Relaxed structures: P6/mmm ZrB2(10-11) on P6322 Ni3N(0001)

5 cells of ZrB2(10-11) on 4 of Ni3N(0001), with [4-51-3] along [11-20]; the film is strained by +2.0% and +0.1% in the plane and +0.0% along its normal. The learned potential PET-MAD placed the film on the substrate, for up to three pairs of terminations. DFT then relaxed up to 6 Å on each side of the interface, with the rest of the substrate held and the rest of the film rigid, and the same atoms of each slab alone.

The interface (60 B, 24 N, 72 Ni and 30 Zr atoms), relaxed in r2SCAN+rVV10:
186
Lattice="9.1407 0 0 -4.5703 7.9161 0 0 0 38.4" pbc="T T F"
N 0.002 2.637 6.966
N 4.572 2.637 6.966
N -2.283 6.595 6.966
N 2.287 6.595 6.966
Ni 0.729 1.319 7.857
Ni 5.3 1.319 7.857
Ni -1.501 2.667 7.861
Ni 3.069 2.667 7.861
Ni 0.775 3.929 7.857
Ni 5.345 3.929 7.857
Ni -1.556 5.277 7.857
Ni 3.014 5.277 7.857
Ni -3.786 6.625 7.861
Ni 0.784 6.625 7.861
Ni -1.511 7.887 7.857
Ni 3.06 7.887 7.857
N 2.285 1.321 8.894
N 6.855 1.321 8.894
N -0.001 5.279 8.894
N 4.57 5.279 8.894
Ni 1.498 0.013 9.987
Ni 6.068 0.013 9.987
Ni 3.81 1.293 9.986
Ni 8.38 1.293 9.986
Ni 1.545 2.655 9.983
Ni 6.116 2.655 9.983
Ni -0.787 3.971 9.987
Ni 3.783 3.971 9.987
Ni 1.524 5.251 9.986
Ni 6.095 5.251 9.986
Ni -0.74 6.613 9.983
Ni 3.83 6.613 9.983
N 0 2.64 11.027
N 4.571 2.64 11.027
N -2.285 6.598 11.027
N 2.286 6.598 11.027
Ni 3.073 0 12.079
Ni 7.643 0 12.079
Ni 0.749 1.297 12.079
Ni 5.319 1.297 12.079
Ni -1.537 2.661 12.079
Ni 3.034 2.661 12.079
Ni 0.788 3.958 12.079
Ni 5.358 3.958 12.079
Ni -1.536 5.255 12.079
Ni 3.034 5.255 12.079
Ni -3.822 6.619 12.079
Ni 0.749 6.619 12.079
N 2.285 1.319 13.136
N 6.856 1.319 13.136
N 0 5.277 13.136
N 4.57 5.277 13.136
Ni 3.815 1.282 14.191
Ni 8.397 1.283 14.159
Ni 6.056 2.636 14.153
Ni 1.537 2.676 14.173
Ni 3.786 3.947 14.182
Ni -0.826 3.989 14.18
Ni -3.031 5.282 14.183
Ni 1.534 5.265 14.202
Ni -0.729 6.626 14.213
Ni 3.824 6.612 14.202
Ni -3.073 7.906 14.174
Ni 1.523 7.913 14.233
N 4.551 2.607 15.247
N -0.025 2.684 15.2
N -2.272 6.604 15.254
N 2.297 6.57 15.28
Ni 7.545 2.58 16.136
Ni 0.699 1.327 16.2
Ni 5.418 3.933 16.202
Ni 2.98 0.064 16.302
Ni 3.01 2.676 16.319
Ni 0.761 3.983 16.29
Ni 3.126 5.242 16.299
Ni -1.492 5.309 16.312
Ni 5.196 1.26 16.389
Ni -3.782 6.593 16.353
Ni 0.781 6.597 16.357
Ni 3.108 7.81 16.41
N 2.162 1.381 17.34
N 6.743 1.15 17.37
N 4.682 5.201 17.354
N 0.04 5.351 17.565
Ni -0.826 1.478 18.215
Ni 6.221 2.662 18.216
Ni -0.817 3.885 18.221
Ni 1.137 0.132 18.326
Ni 4.044 3.715 18.31
Ni 1.73 5.21 18.324
Ni -0.924 6.758 18.322
Ni 1.335 2.699 18.43
Ni -2.922 5.099 18.476
Ni 1.442 7.87 18.677
Ni 3.329 1.284 18.797
Ni 4.013 6.196 18.794
B -1.327 3.043 20.041
B 1.458 1.422 20.108
B 5.02 4.638 20.119
B 2.317 6.235 20.064
B -0.378 7.783 20.077
Zr -0.047 5.253 20.411
Zr 8.194 0.477 20.469
Zr 5.402 2.086 20.476
Zr 2.694 3.684 20.47
Zr -2.775 6.842 20.473
B 0.341 2.722 20.724
B -2.436 4.325 20.722
B 3.088 1.143 20.847
B 3.966 5.917 20.845
B 1.256 7.506 20.798
B 6.396 0.582 22.247
B 0.908 3.748 22.213
B -1.83 5.328 22.214
B 3.657 2.165 22.256
B 4.566 6.92 22.254
Zr -1.464 2.802 22.544
Zr 1.282 1.222 22.576
Zr 4.937 4.391 22.577
Zr 2.188 5.977 22.579
Zr -0.539 7.55 22.582
B -0.182 5.022 22.927
B 8.053 0.292 22.96
B 5.315 1.873 22.961
B 2.56 3.45 22.959
B -2.915 6.611 22.959
B -0.525 1.269 24.402
B 5.88 2.847 24.402
B 3.129 4.431 24.402
B 0.388 6.008 24.399
B -2.35 7.595 24.401
Zr 0.757 3.489 24.749
Zr -1.98 5.07 24.749
Zr 6.246 0.324 24.759
Zr 3.503 1.905 24.756
Zr 4.416 6.656 24.756
B 1.13 0.963 25.114
B 7.529 2.546 25.114
B 4.787 4.129 25.114
B 2.044 5.712 25.114
B -0.698 7.295 25.114
B 4.443 0.368 26.562
B 1.701 1.951 26.562
B -1.041 3.535 26.562
B 5.357 5.118 26.562
B 2.615 6.701 26.562
Zr 8.46 0.995 26.916
Zr 5.718 2.579 26.916
Zr 2.976 4.162 26.916
Zr 0.234 5.745 26.916
Zr -2.508 7.328 26.916
B 6.093 0.06 27.27
B 3.351 1.644 27.27
B 0.609 3.227 27.27
B -2.133 4.81 27.27
B 4.265 6.393 27.27
B 6.658 1.04 28.739
B 3.916 2.623 28.739
B 1.173 4.206 28.739
B -1.569 5.789 28.739
B 4.83 7.372 28.739
Zr 4.287 0.099 29.047
Zr 1.544 1.682 29.047
Zr -1.198 3.266 29.047
Zr 5.201 4.849 29.047
Zr 2.458 6.432 29.047
B 8.314 0.741 29.442
B 5.572 2.324 29.442
B 2.83 3.908 29.442
B 0.088 5.491 29.442
B -2.655 7.074 29.442
B 2.504 0.174 30.998
B -0.239 1.757 30.998
B 6.16 3.341 30.998
B 3.418 4.924 30.998
B 0.676 6.507 30.998
Zr 6.521 0.804 31.215
Zr 3.779 2.387 31.215
Zr 1.037 3.97 31.215
Zr -1.705 5.553 31.215
Zr 4.693 7.136 31.215
B 1.443 1.502 31.46
B -1.299 3.085 31.46
B 5.1 4.668 31.46
B 2.357 6.252 31.46
B -0.385 7.835 31.46

The strained slab of P6/mmm ZrB2(10-11) alone (60 B and 30 Zr atoms), relaxed in r2SCAN+rVV10:
90
Lattice="9.1407 0 0 -4.5703 7.9161 0 0 0 25.6" pbc="T T F"
B 1.316 1.344 7.18
B -1.426 2.927 7.18
B 4.973 4.51 7.18
B 2.23 6.094 7.18
B -0.512 7.677 7.18
Zr 8.137 0.493 7.38
Zr 5.395 2.077 7.38
Zr 2.653 3.66 7.38
Zr -0.089 5.243 7.38
Zr -2.831 6.826 7.38
B 2.998 1.091 7.689
B 0.255 2.674 7.689
B 6.654 4.257 7.689
B 3.912 5.84 7.689
B 1.169 7.423 7.689
B 6.342 0.549 9.168
B 3.599 2.132 9.168
B 0.857 3.716 9.168
B -1.885 5.299 9.168
B 4.513 6.882 9.168
Zr 1.227 1.19 9.589
Zr -1.515 2.773 9.589
Zr 4.883 4.357 9.589
Zr 2.141 5.94 9.589
Zr -0.601 7.523 9.589
B 7.999 0.253 9.887
B 5.256 1.836 9.886
B 2.514 3.419 9.886
B -0.228 5.002 9.886
B -2.971 6.586 9.886
B -0.575 1.236 11.369
B 5.824 2.819 11.369
B 3.081 4.402 11.369
B 0.339 5.985 11.369
B -2.403 7.568 11.369
Zr 6.201 0.306 11.718
Zr 3.459 1.889 11.718
Zr 0.716 3.472 11.718
Zr -2.026 5.055 11.718
Zr 4.373 6.639 11.718
B 1.081 0.937 12.08
B 7.48 2.52 12.08
B 4.737 4.104 12.08
B 1.995 5.687 12.08
B -0.747 7.27 12.08
B 4.394 0.343 13.527
B 1.652 1.926 13.527
B -1.09 3.509 13.527
B 5.308 5.093 13.527
B 2.566 6.676 13.527
Zr 8.411 0.97 13.881
Zr 5.669 2.553 13.881
Zr 2.927 4.137 13.881
Zr 0.185 5.72 13.881
Zr -2.557 7.303 13.881
B 6.044 0.035 14.236
B 3.302 1.618 14.236
B 0.56 3.201 14.236
B -2.182 4.785 14.236
B 4.216 6.368 14.236
B 6.609 1.014 15.704
B 3.867 2.597 15.704
B 1.124 4.181 15.704
B -1.618 5.764 15.704
B 4.781 7.347 15.704
Zr 4.238 0.074 16.013
Zr 1.495 1.657 16.013
Zr -1.247 3.24 16.013
Zr 5.152 4.823 16.013
Zr 2.409 6.407 16.013
B 8.265 0.716 16.407
B 5.523 2.299 16.407
B 2.781 3.882 16.407
B 0.039 5.465 16.407
B -2.704 7.048 16.407
B 2.455 0.149 17.963
B -0.288 1.732 17.963
B 6.111 3.315 17.963
B 3.369 4.898 17.963
B 0.627 6.482 17.963
Zr 6.473 0.778 18.181
Zr 3.73 2.361 18.181
Zr 0.988 3.945 18.181
Zr -1.754 5.528 18.181
Zr 4.644 7.111 18.181
B 1.394 1.476 18.426
B -1.348 3.06 18.426
B 5.051 4.643 18.426
B 2.308 6.226 18.426
B -0.434 7.809 18.426

The interface (60 B, 24 N, 72 Ni and 30 Zr atoms), relaxed in r2SCAN+rVV10:
186
Lattice="9.1407 0 0 -4.5703 7.9161 0 0 0 38.4" pbc="T T F"
Ni 0.689 1.301 7.227
Ni 5.259 1.301 7.227
Ni -1.501 2.71 7.227
Ni 3.069 2.71 7.227
Ni 0.813 3.901 7.23
Ni 5.384 3.901 7.23
Ni -1.596 5.259 7.227
Ni 2.974 5.259 7.227
Ni -3.786 6.668 7.227
Ni 0.784 6.668 7.227
Ni -1.472 7.859 7.23
Ni 3.099 7.859 7.23
N 2.285 1.319 8.056
N 6.855 1.319 8.056
N -0.001 5.277 8.056
N 4.57 5.277 8.056
Ni 1.507 0.007 9.244
Ni 6.078 0.007 9.244
Ni 3.81 1.304 9.244
Ni 8.38 1.304 9.244
Ni 1.535 2.646 9.242
Ni 6.106 2.646 9.242
Ni -0.778 3.965 9.244
Ni 3.792 3.965 9.244
Ni 1.525 5.262 9.244
Ni 6.095 5.262 9.244
Ni -0.75 6.604 9.242
Ni 3.821 6.604 9.242
N 0 2.639 10.28
N 4.57 2.639 10.28
N -2.285 6.597 10.28
N 2.285 6.597 10.28
Ni 3.072 0.001 11.332
Ni 7.643 0.001 11.332
Ni 0.749 1.296 11.335
Ni 5.32 1.296 11.335
Ni 3.033 2.661 11.333
Ni 7.603 2.661 11.333
Ni 0.787 3.959 11.332
Ni 5.357 3.959 11.332
Ni -1.536 5.254 11.335
Ni 3.035 5.254 11.335
Ni 0.747 6.619 11.333
Ni 5.318 6.619 11.333
N 2.285 1.319 12.382
N 6.856 1.319 12.382
N 0 5.277 12.382
N 4.57 5.277 12.382
Ni 6.089 0 13.45
Ni 3.822 1.307 13.438
Ni 8.383 1.292 13.433
Ni 1.536 2.669 13.431
Ni 6.096 2.657 13.43
Ni -0.788 3.945 13.422
Ni 6.091 5.238 13.437
Ni 1.546 5.292 13.443
Ni -0.744 6.624 13.424
Ni 3.818 6.62 13.447
Ni -3.081 7.909 13.405
Ni 3.785 3.965 13.451
N -2.313 6.604 14.448
N 0.005 2.622 14.494
N 4.571 2.648 14.505
N 2.321 6.615 14.535
Ni 0.74 1.207 15.459
Ni 5.354 1.309 15.55
Ni 3.03 2.633 15.528
Ni 7.605 2.596 15.548
Ni 0.748 4.015 15.486
Ni -1.53 5.293 15.476
Ni 5.296 6.606 15.528
Ni -1.468 7.864 15.531
Ni 7.605 0.051 15.626
Ni 5.373 3.914 15.606
Ni 3.026 5.246 15.592
Ni 0.798 6.655 15.591
N 2.267 1.149 16.587
N 4.572 5.267 16.626
N -0.033 5.358 16.553
N 6.797 1.404 16.681
Ni 1.4 2.477 17.367
Ni -0.972 4.007 17.42
Ni 3.897 1.325 17.48
Ni -3.021 5.376 17.556
Ni -0.612 6.757 17.699
Ni 6.259 0.067 17.808
Ni 3.884 3.986 17.751
Ni 3.835 6.581 17.76
Ni 1.408 0.055 17.866
Ni 1.351 4.789 17.863
Ni 6.267 2.568 18.021
N 2.111 6.302 18.533
Ni -0.609 1.492 18.566
N 0.305 3.247 18.555
N 3.659 2.514 18.934
N -1.75 5.705 18.878
B 0.57 0.325 19.849
B 4.263 3.53 19.842
B 1.644 5.375 19.784
B -1.233 6.702 19.838
B 6.953 1.895 19.892
Zr 4.58 0.938 20.135
Zr 1.814 2.571 20.055
Zr -0.913 4.108 20.128
Zr 5.491 5.705 20.151
Zr 2.793 7.34 20.253
B 2.204 0.043 20.527
B 5.892 3.193 20.535
B -0.552 1.554 20.636
B 3.151 4.79 20.606
B 0.388 6.368 20.627
B 2.796 1.042 21.958
B 0.066 2.628 21.976
B 6.455 4.205 21.971
B 3.723 5.774 22.014
B 0.958 7.366 22.015
Zr 1.34 4.836 22.333
Zr 0.438 0.086 22.354
Zr 6.814 1.681 22.358
Zr 4.083 3.263 22.357
Zr -1.401 6.43 22.359
B 4.451 0.738 22.695
B 1.71 2.316 22.687
B -1.034 3.896 22.7
B 5.369 5.485 22.701
B 2.621 7.061 22.73
B 2.279 3.306 24.147
B -0.462 4.887 24.149
B 7.765 0.137 24.162
B 5.017 1.718 24.161
B -3.205 6.465 24.161
Zr 2.656 0.789 24.507
Zr -0.088 2.368 24.501
Zr 6.309 3.955 24.511
Zr 3.566 5.527 24.523
Zr 0.82 7.112 24.522
B 6.675 1.418 24.874
B 3.933 3.001 24.874
B 1.191 4.585 24.874
B -1.551 6.168 24.874
B -4.293 7.751 24.874
B 0.848 0.824 26.322
B 7.246 2.407 26.322
B 4.504 3.99 26.322
B 1.762 5.573 26.322
B -0.981 7.157 26.322
Zr 4.865 1.451 26.676
Zr 2.123 3.034 26.676
Zr -0.619 4.617 26.676
Zr -3.362 6.201 26.676
Zr 3.037 7.784 26.676
B 2.498 0.516 27.03
B -0.244 2.099 27.03
B 6.154 3.683 27.03
B 3.412 5.266 27.03
B 0.67 6.849 27.03
B 3.062 1.495 28.499
B 0.32 3.078 28.499
B -2.422 4.662 28.499
B 3.976 6.245 28.499
B 1.234 7.828 28.499
Zr 0.691 0.555 28.807
Zr 7.09 2.138 28.807
Zr 4.347 3.721 28.807
Zr 1.605 5.304 28.807
Zr -1.137 6.888 28.807
B 4.719 1.197 29.201
B 1.977 2.78 29.201
B -0.766 4.363 29.201
B 5.633 5.946 29.201
B 2.891 7.529 29.201
B 8.049 0.63 30.758
B 5.307 2.213 30.758
B 2.564 3.796 30.758
B -0.178 5.379 30.758
B -2.92 6.963 30.758
Zr 2.926 1.259 30.975
Zr 0.184 2.842 30.975
Zr 6.582 4.426 30.975
Zr 3.84 6.009 30.975
Zr 1.098 7.592 30.975
B 0.59 0.374 31.22
B 6.988 1.958 31.22
B 4.246 3.541 31.22
B 1.504 5.124 31.22
B -1.238 6.707 31.22
